Relaxed structures: Fm-3m HfC(100) on I-4 BAsO4(100)

8 cells of HfC(100) on 3 of BAsO4(100), with [011] along [001]; the film is strained by +3.9% and +1.8% in the plane and −0.9% along its normal. The learned potential PET-MAD placed the film on the substrate, for up to three pairs of terminations. DFT then relaxed up to 6 Å on each side of the interface, with the rest of the substrate held and the rest of the film rigid, and the same atoms of each slab alone.

The interface (27 As, 27 B, 40 C, 40 Hf and 108 O atoms), relaxed in r2SCAN+rVV10:
242
Lattice="0 6.8046 0 -13.3417 0 0 0 0 46.08" pbc="T T F"
O -10.385 4.058 7.115
O -5.937 4.058 7.115
O -1.49 4.058 7.115
O -12.418 5.933 7.807
O -7.971 5.933 7.807
O -3.524 5.933 7.807
As -11.061 4.945 8.254
As -6.614 4.945 8.254
As -2.167 4.945 8.254
B -13.204 6.535 8.75
B -8.757 6.535 8.75
B -4.31 6.535 8.75
O -10.047 6.198 8.999
O -5.6 6.198 8.999
O -1.152 6.198 8.999
O -12.642 0.785 9.459
O -8.195 0.785 9.459
O -3.748 0.785 9.459
O -11.795 4.258 9.654
O -7.348 4.258 9.654
O -2.9 4.258 9.654
O -10.142 2.603 9.936
O -5.695 2.603 9.936
O -1.248 2.603 9.936
B -11.128 3.441 10.638
B -6.681 3.441 10.638
B -2.234 3.441 10.638
As -8.924 1.728 10.687
As -4.477 1.728 10.687
As -0.03 1.728 10.687
O -12.133 2.638 11.37
O -7.686 2.638 11.37
O -3.239 2.638 11.37
O -10.395 4.206 11.663
O -5.947 4.206 11.663
O -1.5 4.206 11.663
O -9.627 0.8 11.904
O -5.18 0.8 11.904
O -0.732 0.8 11.904
O -12.349 6.006 12.17
O -7.902 6.006 12.17
O -3.455 6.006 12.17
B -8.895 0 12.897
B -4.447 0 12.897
B 0 0 12.897
As -11.118 5.103 12.897
As -6.671 5.103 12.897
As -2.224 5.103 12.897
O -9.886 6.006 13.63
O -5.439 6.006 13.63
O -0.992 6.006 13.63
O -12.608 0.798 13.889
O -8.161 0.798 13.889
O -3.714 0.798 13.889
O -11.852 4.2 14.128
O -7.404 4.2 14.128
O -2.957 4.2 14.128
O -10.126 2.604 14.386
O -5.679 2.604 14.386
O -1.232 2.604 14.386
As -8.895 1.701 15.12
As -4.447 1.701 15.12
As 0 1.701 15.12
B -11.118 3.402 15.12
B -6.671 3.402 15.12
B -2.224 3.402 15.12
O -12.11 2.604 15.854
O -7.663 2.604 15.854
O -3.216 2.604 15.854
O -10.384 4.2 16.112
O -5.937 4.2 16.112
O -1.49 4.2 16.112
O -9.628 0.798 16.352
O -5.181 0.798 16.352
O -0.734 0.798 16.352
O -12.35 6.006 16.61
O -7.902 6.006 16.61
O -3.455 6.006 16.61
B -8.895 0 17.344
B -4.447 0 17.344
B 0 0 17.344
As -11.118 5.103 17.344
As -6.671 5.103 17.344
As -2.224 5.103 17.344
O -9.886 6.006 18.077
O -5.439 6.006 18.077
O -0.992 6.006 18.077
O -12.608 0.798 18.336
O -8.161 0.798 18.336
O -3.714 0.798 18.336
O -11.852 4.2 18.575
O -7.404 4.2 18.575
O -2.957 4.2 18.575
O -10.126 2.604 18.834
O -5.679 2.604 18.834
O -1.232 2.604 18.834
As -8.895 1.701 19.567
As -4.447 1.701 19.567
As 0 1.701 19.567
B -11.118 3.402 19.567
B -6.671 3.402 19.567
B -2.224 3.402 19.567
O -12.11 2.604 20.301
O -7.663 2.604 20.301
O -3.216 2.604 20.301
O -10.384 4.2 20.559
O -5.937 4.2 20.559
O -1.49 4.2 20.559
O -9.628 0.798 20.799
O -5.181 0.798 20.799
O -0.734 0.798 20.799
O -12.35 6.006 21.057
O -7.902 6.006 21.057
O -3.455 6.006 21.057
As -11.123 5.095 21.789
As -6.674 5.102 21.784
As -2.223 5.109 21.778
B -8.903 6.799 21.788
B -4.451 6.799 21.777
B -0.002 6.801 21.777
O -9.894 5.999 22.516
O -5.443 6.006 22.512
O -0.993 6.006 22.513
O -12.609 0.807 22.767
O -8.174 0.789 22.799
O -3.709 0.796 22.768
O -11.845 4.194 23.021
O -7.41 4.205 23.013
O -2.97 4.226 23.008
O -5.68 2.615 23.258
O -1.23 2.657 23.251
O -10.108 2.623 23.392
As -13.333 1.76 23.949
As -8.862 1.698 24.043
As -4.422 1.747 23.957
B -6.659 3.431 24.016
B -2.226 3.45 24.01
B -11.132 3.446 24.085
O -3.208 2.619 24.722
O -12.14 2.614 24.755
O -7.636 2.604 24.758
O -5.935 4.239 24.967
O -1.53 4.251 24.989
O -10.513 4.281 25.079
O -5.143 0.826 25.207
O -0.747 0.828 25.169
O -9.54 0.746 25.305
O -3.259 6.241 25.589
O -7.717 6.105 25.717
O -12.151 6.371 25.7
B -4.543 6.586 25.887
B -0.13 6.634 25.897
B -8.996 6.468 25.993
As -6.605 4.907 26.408
As -2.245 5.009 26.351
As -11.263 5.024 26.451
O -5.295 5.953 26.829
O -0.893 5.966 26.811
O -9.789 5.84 26.931
O -12.117 4.051 27.432
O -2.913 4.064 27.482
O -6.975 3.867 27.607
C -4.461 2.359 29.826
C -1.1 2.359 29.82
Hf -12.768 4.068 29.807
Hf -6.132 4.05 29.836
Hf -2.789 4.072 29.805
C -11.122 5.788 29.841
C -7.792 5.802 29.85
C -4.457 5.781 29.841
C -1.118 5.779 29.833
Hf -12.789 0.671 29.918
Hf -9.452 0.666 29.918
Hf -6.118 0.657 29.914
Hf -2.782 0.668 29.919
C -7.807 2.342 29.868
C -11.101 2.356 29.851
Hf -9.445 4.055 29.916
C -12.786 0.668 32.096
C -9.454 0.663 32.109
C -6.119 0.665 32.1
C -2.782 0.669 32.095
Hf -11.129 2.373 32.117
Hf -7.776 2.368 32.123
Hf -4.447 2.381 32.108
Hf -1.116 2.388 32.103
C -12.788 4.069 32.082
C -9.454 4.07 32.092
C -6.118 4.065 32.092
C -2.781 4.067 32.089
Hf -1.117 5.749 32.104
Hf -11.129 5.764 32.113
Hf -7.777 5.765 32.116
Hf -4.447 5.752 32.108
Hf -12.788 0.666 34.394
Hf -9.453 0.666 34.394
Hf -6.117 0.666 34.394
Hf -2.782 0.666 34.394
C -11.12 2.368 34.394
C -7.785 2.368 34.394
C -4.449 2.368 34.394
C -1.114 2.368 34.394
Hf -12.788 4.069 34.394
Hf -9.453 4.069 34.394
Hf -6.117 4.069 34.394
Hf -2.782 4.069 34.394
C -11.12 5.77 34.394
C -7.785 5.77 34.394
C -4.449 5.77 34.394
C -1.114 5.77 34.394
C -12.791 0.664 36.704
C -9.455 0.664 36.704
C -6.12 0.664 36.704
C -2.784 0.664 36.704
Hf -11.119 2.369 36.659
Hf -7.783 2.369 36.659
Hf -4.448 2.369 36.659
Hf -1.113 2.369 36.659
C -12.791 4.066 36.704
C -9.455 4.066 36.704
C -6.12 4.066 36.704
C -2.784 4.066 36.704
Hf -11.119 5.771 36.659
Hf -7.783 5.771 36.659
Hf -4.448 5.771 36.659
Hf -1.113 5.771 36.659
Hf -12.788 0.667 38.891
Hf -9.453 0.667 38.891
Hf -6.117 0.667 38.891
Hf -2.782 0.667 38.891
Hf -12.788 4.069 38.891
Hf -9.453 4.069 38.891
Hf -6.117 4.069 38.891
Hf -2.782 4.069 38.891
C -11.122 2.364 38.962
C -7.787 2.364 38.962
C -4.451 2.364 38.962
C -1.116 2.364 38.962
C -11.122 5.766 38.962
C -7.787 5.766 38.962
C -4.451 5.766 38.962
C -1.116 5.766 38.962

The strained slab of Fm-3m HfC(100) alone (40 C and 40 Hf atoms), relaxed in r2SCAN+rVV10:
80
Lattice="0 6.8046 0 -13.3417 0 0 0 0 22.4" pbc="T T F"
C -11.124 2.381 6.638
C -7.789 2.381 6.638
C -4.454 2.381 6.638
C -1.118 2.381 6.638
C -11.124 5.783 6.638
C -7.789 5.783 6.638
C -4.454 5.783 6.638
C -1.118 5.783 6.638
Hf -12.791 0.681 6.704
Hf -9.456 0.681 6.704
Hf -6.12 0.681 6.704
Hf -2.785 0.681 6.704
Hf -12.791 4.084 6.704
Hf -9.456 4.084 6.704
Hf -6.12 4.084 6.704
Hf -2.785 4.084 6.704
C -12.791 0.681 8.897
C -9.456 0.681 8.897
C -6.12 0.681 8.897
C -2.785 0.681 8.897
Hf -11.123 2.382 8.921
Hf -7.787 2.382 8.921
Hf -4.452 2.382 8.921
Hf -1.117 2.382 8.921
C -12.791 4.083 8.897
C -9.456 4.083 8.897
C -6.12 4.083 8.897
C -2.785 4.083 8.897
Hf -11.123 5.785 8.921
Hf -7.787 5.785 8.921
Hf -4.452 5.785 8.921
Hf -1.117 5.785 8.921
Hf -12.791 0.681 11.2
Hf -9.455 0.681 11.2
Hf -6.12 0.681 11.2
Hf -2.784 0.681 11.2
C -11.123 2.382 11.2
C -7.788 2.382 11.2
C -4.452 2.382 11.2
C -1.117 2.382 11.2
Hf -12.791 4.084 11.2
Hf -9.455 4.084 11.2
Hf -6.12 4.084 11.2
Hf -2.784 4.084 11.2
C -11.123 5.785 11.2
C -7.788 5.785 11.2
C -4.452 5.785 11.2
C -1.117 5.785 11.2
C -12.794 0.679 13.51
C -9.458 0.679 13.51
C -6.123 0.679 13.51
C -2.787 0.679 13.51
Hf -11.122 2.384 13.465
Hf -7.786 2.384 13.465
Hf -4.451 2.384 13.465
Hf -1.115 2.384 13.465
C -12.794 4.081 13.51
C -9.458 4.081 13.51
C -6.123 4.081 13.51
C -2.787 4.081 13.51
Hf -11.122 5.786 13.465
Hf -7.786 5.786 13.465
Hf -4.451 5.786 13.465
Hf -1.115 5.786 13.465
Hf -12.791 0.681 15.697
Hf -9.456 0.681 15.697
Hf -6.12 0.681 15.697
Hf -2.785 0.681 15.697
Hf -12.791 4.084 15.697
Hf -9.456 4.084 15.697
Hf -6.12 4.084 15.697
Hf -2.785 4.084 15.697
C -11.125 2.378 15.768
C -7.789 2.378 15.768
C -4.454 2.378 15.768
C -1.119 2.378 15.768
C -11.125 5.781 15.768
C -7.789 5.781 15.768
C -4.454 5.781 15.768
C -1.119 5.781 15.768
